Relaxed surfaces of Ta7Cu3O19 (P-1)

Miller indices refer to the conventional cell with roughly a = 6.5 Å, b = 6.2 Å, c = 10.3 Å, alpha = 79.2°, beta = 95.2°, gamma = 121.2°. A slab's termination, or an adsorbate's site, needn't be the most stable one. Unless it was free, the lattice is the bulk crystal's, which may come from another functional.

A (100) slab (6 Cu, 38 O and 14 Ta atoms), relaxed in r2SCAN+U with the first 21 atoms held:
58
Lattice="6.2042 0 0 -2.0559 10.112 0 0 0 25.2343" pbc="T T F"
Cu 1.392 0.026 10.921
Cu 4.495 0.026 10.921
O 3.764 3.16 11.489
O 1.62 5.125 11.819
Ta 1.696 7.033 11.821
O -0.626 7.145 11.838
O -0.174 2.982 11.93
Ta 1.82 3.228 11.859
O 1.435 9.052 12.119
O 1.888 1.214 12.314
O 3.256 7.201 12.92
O 4.402 1.194 13.513
Ta 4.735 3.211 13.498
Ta 2.785 0.052 13.657
Cu 5.887 0.052 13.657
O 2.689 3.359 13.653
O 4.859 5.108 13.657
O 0.825 6.857 13.66
Ta -1.221 7.006 13.815
O -0.888 9.022 13.8
O 0.258 3.015 14.393
O 5.409 0.028 7.063
O 1.727 8.022 7.385
Cu 1.252 9.887 7.398
O 2.037 1.25 7.578
O 1.918 5.014 7.688
O 0.016 2.652 8.075
Ta 1.932 3.175 8.175
O 4.269 6.82 8.159
Ta 0.294 0.569 8.314
Ta 2.392 6.757 8.428
O 3.657 3.086 8.865
O -1.143 9.092 9.413
O 5.415 1.164 9.84
O 0.894 7.06 9.781
O -0.9 5.06 9.91
Ta -1.063 7.058 9.941
O 1.306 3.208 9.951
Ta 5.217 3.203 10.07
O 3.181 7.083 10.337
O 1.592 9.006 15.049
O 2.057 1.13 15.19
O 3.622 7.18 15.265
O 4.115 3.169 15.424
O 1.917 5.135 15.486
Ta 1.6 6.962 15.599
Ta 1.804 3.189 15.678
O -0.332 6.871 15.794
Cu 4.313 0.083 16.459
Cu -0.728 10.002 16.594
O 0.263 3.38 16.808
Ta 4.29 6.972 17.131
Ta 4.619 3.19 17.243
O 2.339 7.208 17.336
O 2.65 3.131 17.39
O 4.787 1.417 17.661
O -1.22 8.536 17.736
O 4.596 5.245 17.808

A (100) slab (12 Cu, 76 O and 28 Ta atoms), relaxed in r2SCAN+U with the first 40 atoms held:
116
Lattice="6.2042 0 0 2.0925 20.2239 0 0 0 25.8406" pbc="T T F"
O 3.677 2.963 10.921
O 1.621 13.075 10.921
O 5.045 8.95 11.528
O 2.989 19.062 11.528
O 5.498 1.112 11.723
O 3.443 11.224 11.723
O 0.903 7.182 11.912
O 5.051 17.294 11.912
O 1.355 3.019 12.004
Ta 5.238 3.131 12.021
O 5.313 5.039 12.022
Ta 5.113 6.936 11.982
O 5.503 13.131 12.004
Ta 3.182 13.243 12.021
O 3.257 15.151 12.022
Ta 3.058 17.048 11.982
O 3.169 7.005 12.353
O 7.318 17.117 12.353
Cu 1.392 0.026 12.92
Cu 4.495 0.026 12.92
Cu 2.439 10.138 12.92
Cu 5.541 10.138 12.92
O 3.764 3.16 13.488
O 1.708 13.272 13.488
O 1.62 5.125 13.818
Ta 1.696 7.033 13.82
O 5.578 7.145 13.837
O 5.769 15.237 13.818
Ta 5.844 17.145 13.82
O 3.522 17.257 13.837
O 6.031 2.982 13.929
Ta 1.82 3.228 13.858
O 3.975 13.094 13.929
Ta 5.968 13.34 13.858
O 1.435 9.052 14.118
O 5.583 19.164 14.118
O 1.888 1.214 14.313
O 6.036 11.326 14.313
O 3.256 7.201 14.919
O 7.404 17.313 14.919
O 3.501 12.921 6.847
O 5.518 2.621 6.879
O 4.911 5.074 8.027
Cu 6.771 19.396 8.01
O 2.865 15.294 8.062
O 2.815 7.023 8.325
O 7.055 17.448 8.283
Cu 2.46 0.075 8.433
O 2.868 2.949 8.399
Ta 4.821 3.141 8.361
Ta 2.811 13.216 8.388
O 7.051 13.207 8.396
Ta 4.692 6.911 8.526
Ta 2.774 17.061 8.533
O 2.845 19.173 8.63
O 4.705 8.897 8.66
O 4.91 0.932 8.91
O 3.062 11.305 9
O 6.532 7.063 9.339
O 4.562 17.247 9.31
O 6.124 3.202 9.902
O 4.117 13.502 9.932
Ta 4.088 10.106 9.992
O 5.711 11.267 10
Ta 6.104 13.238 10.04
Ta 6.136 0.065 10.144
O 1.595 1.123 10.083
Ta 1.953 3.202 10.079
O 1.986 5.057 10.222
Ta 2.025 7.003 10.176
O 6.202 15.207 10.226
O 2.123 16.749 10.235
O 4.148 6.581 10.26
O 2.472 8.922 10.35
Ta 6.239 17.062 10.28
Cu 7.182 10.106 10.356
O 6.704 19.022 10.493
Cu 5.091 20.103 10.853
Cu 3.934 10.285 14.987
O 2.322 11.366 15.348
Cu 5.955 0.058 15.484
O 4.461 1.242 15.491
O 2.785 3.583 15.58
O 4.947 5.107 15.618
Ta 2.786 13.326 15.56
O 6.903 13.639 15.605
O 2.824 15.181 15.614
Ta 4.909 3.161 15.665
Ta 7.001 10.099 15.697
Ta 2.845 0.058 15.848
Ta 4.98 6.962 15.761
O 5.339 9.041 15.758
Ta 2.922 17.15 15.801
O 3.314 19.121 15.841
O 0.809 6.962 15.938
O 4.909 16.886 15.908
O 0.401 3.101 16.501
O 4.464 13.141 16.531
O 5.963 19.083 16.841
O 2.024 9.232 16.93
O 2.228 1.267 17.181
O 6.18 11.215 17.211
Ta 2.241 3.254 17.315
Ta 6.252 13.327 17.308
O 4.066 7.215 17.441
Cu 4.473 10.089 17.407
O 1.974 17.181 17.445
O 4.118 3.141 17.516
Ta 2.112 7.023 17.479
Ta 6.214 17.172 17.452
O 1.971 12.94 17.558
O 2.022 5.09 17.813
Cu 2.255 10.992 17.831
O 6.161 15.094 17.778
O 1.415 7.543 18.962
O 5.525 17.467 18.993

A (1-10) slab (6 Cu, 38 O and 14 Ta atoms), relaxed in r2SCAN+U with the first 23 atoms held:
58
Lattice="6.1386 0 0 0.8468 10.284 0 0 0 25.2878" pbc="T T F"
O 2.199 1.859 10.695
O 0.805 8.055 11.082
Ta 4.885 7.919 11.268
O 4.721 9.971 11.271
O 0.553 3.892 11.468
O 4.937 6.054 11.674
Ta 4.827 4.159 11.854
O 2.833 4.278 11.872
Ta 2.815 1.009 12.379
Cu 5.884 1.009 12.379
O 4.408 2.199 12.357
O 2.068 10.102 12.402
O 3.643 8.023 12.886
Ta 1.649 8.142 12.904
O 1.539 6.247 13.085
O 5.923 8.409 13.29
O 1.755 2.33 13.488
Ta 1.591 4.382 13.49
O 5.671 4.246 13.676
O 3.43 0.158 14.064
O 3.28 4.389 14.395
Ta 4.432 8.513 14.722
O 2.2 8.553 14.761
O 5.017 4.886 7.249
O 0.643 7.332 7.229
Ta 5.102 6.697 7.709
O 3.374 7.495 7.721
O 4.847 1.399 7.999
O 2.846 3.366 8.21
Ta 4.77 3.18 8.272
O 1.328 9.418 8.891
O 0.427 3.36 8.978
Ta 1.801 7.64 8.958
O 5.556 7.043 9.439
Cu 4.784 0.269 9.566
O 1.901 5.705 9.555
Cu 1.258 0.586 9.693
Ta 2.009 3.854 9.882
O 4.293 3.723 10.072
O 3.301 7.943 10.274
Cu 4.589 1.415 14.809
Cu 1.27 1.406 15.085
O 4.751 6.653 15.202
Ta 4.802 4.793 15.446
O 0.98 5.059 15.413
O 6.069 9.025 15.817
O 5.159 2.782 15.919
Ta 1.68 8.986 16.539
O 3.592 9.005 16.546
O 3.298 5.008 16.838
O 0.744 0.748 16.887
Ta 1.516 5.337 17.156
O 5.789 4.605 17.41
O 1.46 7.246 17.442
Ta 6.148 2.519 17.538
O 1.637 3.449 18.133
Cu 3.306 2.721 18.515
O 5.016 2.105 18.866

A (011) slab (9 Cu, 57 O and 21 Ta atoms), relaxed in r2SCAN+U with the first 38 atoms held:
87
Lattice="6.4512 0 0 2.117 10.7228 0 0 0 29.4956" pbc="T T F"
O 0.969 1.511 11.72
Ta 4.211 7.73 11.69
O 3.161 3.395 11.801
Ta 1.142 3.508 12.123
O 3.804 9.614 12.411
Ta 0 0 12.567
Cu 3.226 0 12.567
O 1.058 5.361 12.567
O 4.764 1.109 12.723
Ta 7.426 7.215 13.01
O 5.407 7.328 13.333
Ta 4.357 2.993 13.444
O 7.599 9.212 13.413
O 2.965 7.184 13.575
O 6.377 3.097 13.73
O 2.332 2.849 13.894
O 4.38 4.816 14.009
O 0.654 0.62 14.341
Ta 4.293 6.545 14.81
O 7.267 6.763 14.906
Cu 3.698 9.847 15.047
Cu 6.924 9.847 15.047
O 4.464 2.209 15.189
Ta 0.987 2.427 15.284
O 4.626 8.352 15.754
O 0.9 4.155 16.086
O 2.948 6.123 16.201
O 5.354 5.875 16.364
O 2.315 1.788 16.52
Ta 7.374 5.979 16.651
O 6.249 10.483 16.682
O 6.324 1.644 16.762
Ta 4.305 1.757 17.085
O 6.967 7.863 17.372
O 4.221 3.61 17.528
Cu 2.054 8.972 17.528
Ta 5.28 8.972 17.528
O 3.593 10.081 17.684
O 4.113 2.379 6.483
Cu 5.898 2.816 6.784
O 4.574 8.568 6.861
O 1.168 3.428 7.274
Ta 2.926 2.508 7.813
O 2.074 0.769 8.182
Ta 4.273 9.403 8.337
O 3.052 4.415 8.543
O 2.326 9.238 8.481
Ta 1.039 4.872 8.67
O 7.586 6.726 8.801
O 5.647 4.648 8.961
O 6.159 9.52 9.025
O 4.021 2.321 9.386
Ta 7.573 8.481 9.742
Cu 4.874 0.757 9.891
Cu 1.298 1.102 9.899
O 4.175 8.236 9.896
O 1.32 3.99 10.254
Ta 4.285 4.201 10.285
O 8 10.157 10.819
O 4.078 5.856 11.08
O 2.168 7.687 11.343
O 6.253 7.838 11.264
O 5.604 3.558 11.506
Ta 4.087 5.497 17.863
O 2.09 5.45 18.238
O 4.324 7.462 18.347
Ta 1.104 1.39 18.354
O 6.111 5.379 18.595
O 3.093 1.328 18.748
O 5.49 1.093 18.838
O 1.057 3.037 19.234
O 5.939 9.617 19.394
O 3.91 5.202 19.783
O 1.091 0.164 19.85
Cu 3.089 7.648 19.905
Cu 6.965 8.178 19.978
Ta 7.321 4.953 20.056
Ta 4.259 0.575 20.334
O 1.403 6.678 20.495
O 4.314 2.483 20.828
Ta 4.066 4.212 21.256
O 5.938 4.766 21.404
O 5.647 0.172 21.625
O 2.243 4.35 21.61
O 3.381 8.645 21.599
Ta 3.219 10.411 21.562
O 2.864 0.413 21.757

A (10-1) slab (9 Cu, 57 O and 21 Ta atoms), relaxed in r2SCAN+U with the first 44 atoms held:
87
Lattice="6.2042 0 0 1.3634 11.4509 0 0 0 30.7903" pbc="T T F"
O 6.108 2.907 11.795
Ta 5.115 7.009 11.94
O 2.793 7.1 12.009
O 5.498 0.242 12.1
O 3.677 2.252 12.281
O 2.074 4.442 12.633
Cu 2.756 10.167 12.633
Cu 5.858 10.167 12.633
O 6.675 6.632 12.986
O 4.854 8.641 13.167
O 1.355 1.783 13.258
Ta 5.238 1.874 13.326
O 4.244 5.976 13.472
Ta 2.198 6.033 13.679
O 5.313 3.55 14.24
O 3.251 10.546 14.425
O 3.764 1.198 14.629
O 2.531 7.812 14.629
O 6.031 0.832 14.932
Ta 1.82 1.081 14.987
Ta 4.148 8.884 15.049
Cu 7.25 8.884 15.049
Ta 5.113 5.235 15.11
O 0.903 5.484 15.166
O 3.169 5.118 15.469
O 5.765 9.955 15.469
O 5.045 7.221 15.673
O 1.62 2.766 15.858
Ta 4.735 0.283 16.419
O 2.689 0.34 16.625
Ta 1.696 4.442 16.771
O 5.578 4.533 16.839
O 3.443 9.126 16.931
O 1.621 11.135 17.111
O 4.859 1.874 17.464
Cu 2.439 7.6 17.464
Cu 5.541 7.6 17.464
O 3.256 4.065 17.817
O 1.435 6.074 17.997
O 5.503 10.667 18.089
Ta 3.182 10.758 18.157
O 0.825 3.409 18.303
Ta 4.983 3.466 18.51
O 1.894 0.982 19.07
O 2.053 4.261 7.265
O 4.641 4.66 8.456
Ta 2.676 4.804 8.765
O 2.305 6.683 9.035
O 6.151 10.712 9.426
O 5.552 1.888 9.451
Ta 5.372 3.784 9.938
O 1.115 4.06 9.925
Cu 3.167 0.015 9.98
O 3.372 3.443 10.19
Ta 6.05 0.244 10.274
Ta 2.328 8.002 10.422
O 1.722 1.123 10.491
O 4.293 8.097 10.495
O 2.345 10.006 10.667
O 6.729 7.892 10.949
O 5.099 5.359 11.045
Ta 1.975 2.854 11.508
O 6.107 8.022 19.279
O 5.342 5.182 19.5
O 1.65 10.187 19.486
Ta 1.775 2.727 19.821
O 3.925 9.662 19.848
Ta 5.845 9.999 19.83
O 3.768 2.795 19.976
Ta 6.871 6.32 19.97
Cu 3.873 6.212 20.134
O 6.152 2.455 20.509
O 1.752 4.636 20.461
O 2.444 7.352 20.643
O 4.35 0.171 20.816
Ta 2.324 9.202 21.035
O 6.752 9.278 21.512
Ta 4.627 1.93 21.639
O 6.25 6.437 21.688
O 2.456 1.767 21.806
Cu 2.926 4.535 21.941
Cu 5.305 5.047 22.394
O 3.06 10.212 22.464
O 4.342 3.502 22.698
O 5.861 1.164 22.906
Ta 1.476 0.614 22.981
O 2.135 0.812 24.555

A (1-10) slab (12 Cu, 76 O and 28 Ta atoms), relaxed in r2SCAN+U with the first 44 atoms held:
116
Lattice="11.5657 0 0 5.6173 10.9167 0 0 0 25.8169" pbc="T T F"
O 11.19 4.454 10.892
O 13.999 9.913 10.892
O 3.456 2.653 11.224
O 6.264 8.111 11.224
O 9.603 1.057 11.611
O 12.411 6.515 11.611
O 12.323 2.157 11.8
Ta 10.424 2.949 11.797
O 15.132 7.615 11.8
Ta 13.233 8.408 11.797
O 6.016 3.185 11.998
O 8.825 8.644 11.998
O 8.742 3.757 12.203
O 11.55 9.215 12.203
O 5.316 0.981 12.402
Ta 7.107 4.722 12.383
O 8.125 6.44 12.402
Ta 9.915 10.18 12.383
O 2.747 0.532 12.886
Ta 2.418 2.494 12.908
O 13.653 4.456 12.931
Cu 3.822 5.223 12.908
O 5.556 5.991 12.886
Ta 5.226 7.953 12.908
O 16.462 9.914 12.931
Cu 6.631 10.682 12.908
Ta 9.294 0.267 13.433
O 11.085 4.007 13.415
Ta 12.103 5.725 13.433
O 13.893 9.465 13.415
O 7.659 1.232 13.614
O 10.468 6.69 13.614
O 10.384 1.803 13.819
O 13.193 7.261 13.819
Ta 5.977 2.039 14.019
O 4.078 2.831 14.017
Ta 8.785 7.497 14.019
O 6.886 8.29 14.017
O 6.798 3.932 14.206
O 9.607 9.39 14.206
O 1.38 2.336 14.593
O 4.188 7.794 14.593
O 5.211 0.534 14.924
O 8.019 5.992 14.924
O 12.472 8.018 6.825
O 5.186 9.933 6.833
O 11.122 2.427 7.074
Ta 11.194 0.57 7.746
Cu 5.111 8.178 7.699
O 7.931 4.1 7.753
O 10.3 9.845 7.794
O 9.229 1.27 7.946
Ta 9.683 3.338 8.063
Ta 12.078 9.054 8.149
O 1.546 0.623 8.405
O 10.671 4.88 8.385
O 5.044 6.332 8.359
O 13.464 10.245 8.446
Ta 6.553 5.205 8.699
O 7.632 6.779 8.67
O 4.198 1.555 8.816
Ta 8.986 10.706 8.816
O 13.374 5.363 9.26
O 5.595 3.654 9.436
O 8.173 9.158 9.534
O 16.261 10.885 9.472
O 12.307 7.949 9.695
Ta 8.668 0.562 9.771
Ta 11.704 5.895 9.787
O 9.668 2.718 9.85
Cu 4.131 6.93 9.99
O 6.992 1.359 10.1
Cu 1.249 1.538 10.078
Cu 2.76 4.051 10.113
Cu 5.519 9.393 10.148
O 9.893 6.852 10.175
Ta 5.203 2.041 10.438
O 7.071 5.427 10.534
Ta 8.162 7.377 10.488
O 9.899 10.81 10.511
Ta 11.14 3.041 15.34
O 12.163 5.023 15.257
O 14.911 10.584 15.305
Ta 13.953 8.464 15.352
O 9.35 3.572 15.624
Cu 2.108 1 15.654
Cu 3.606 3.74 15.687
Cu 4.907 6.394 15.71
O 12.187 9.182 15.729
Cu 6.275 8.712 15.8
O 9.638 7.689 15.931
Ta 7.645 4.482 15.986
O 6.882 2.51 16.142
Ta 10.478 9.925 16.099
O 11.043 1.28 16.283
O 13.509 6.922 16.343
O 8.599 10.586 16.56
O 5.978 5.201 16.677
O 14.984 8.917 16.985
Ta 15.806 10.666 17.012
O 11.729 3.626 17.114
Ta 12.761 5.261 17.069
O 2.835 4.499 17.232
O 5.679 0.173 17.446
O 8.71 5.425 17.391
O 6.01 9.772 17.417
Ta 7.079 1.383 17.694
Cu 6.541 6.71 17.675
Ta 9.664 7.036 17.694
O 8.858 0.621 18.017
O 9.909 9.012 17.969
O 11.362 6.336 18.101
Ta 7.9 9.646 18.155
O 7.912 7.692 18.575
O 6.736 2.431 19.016
O 7.869 10.626 19.563
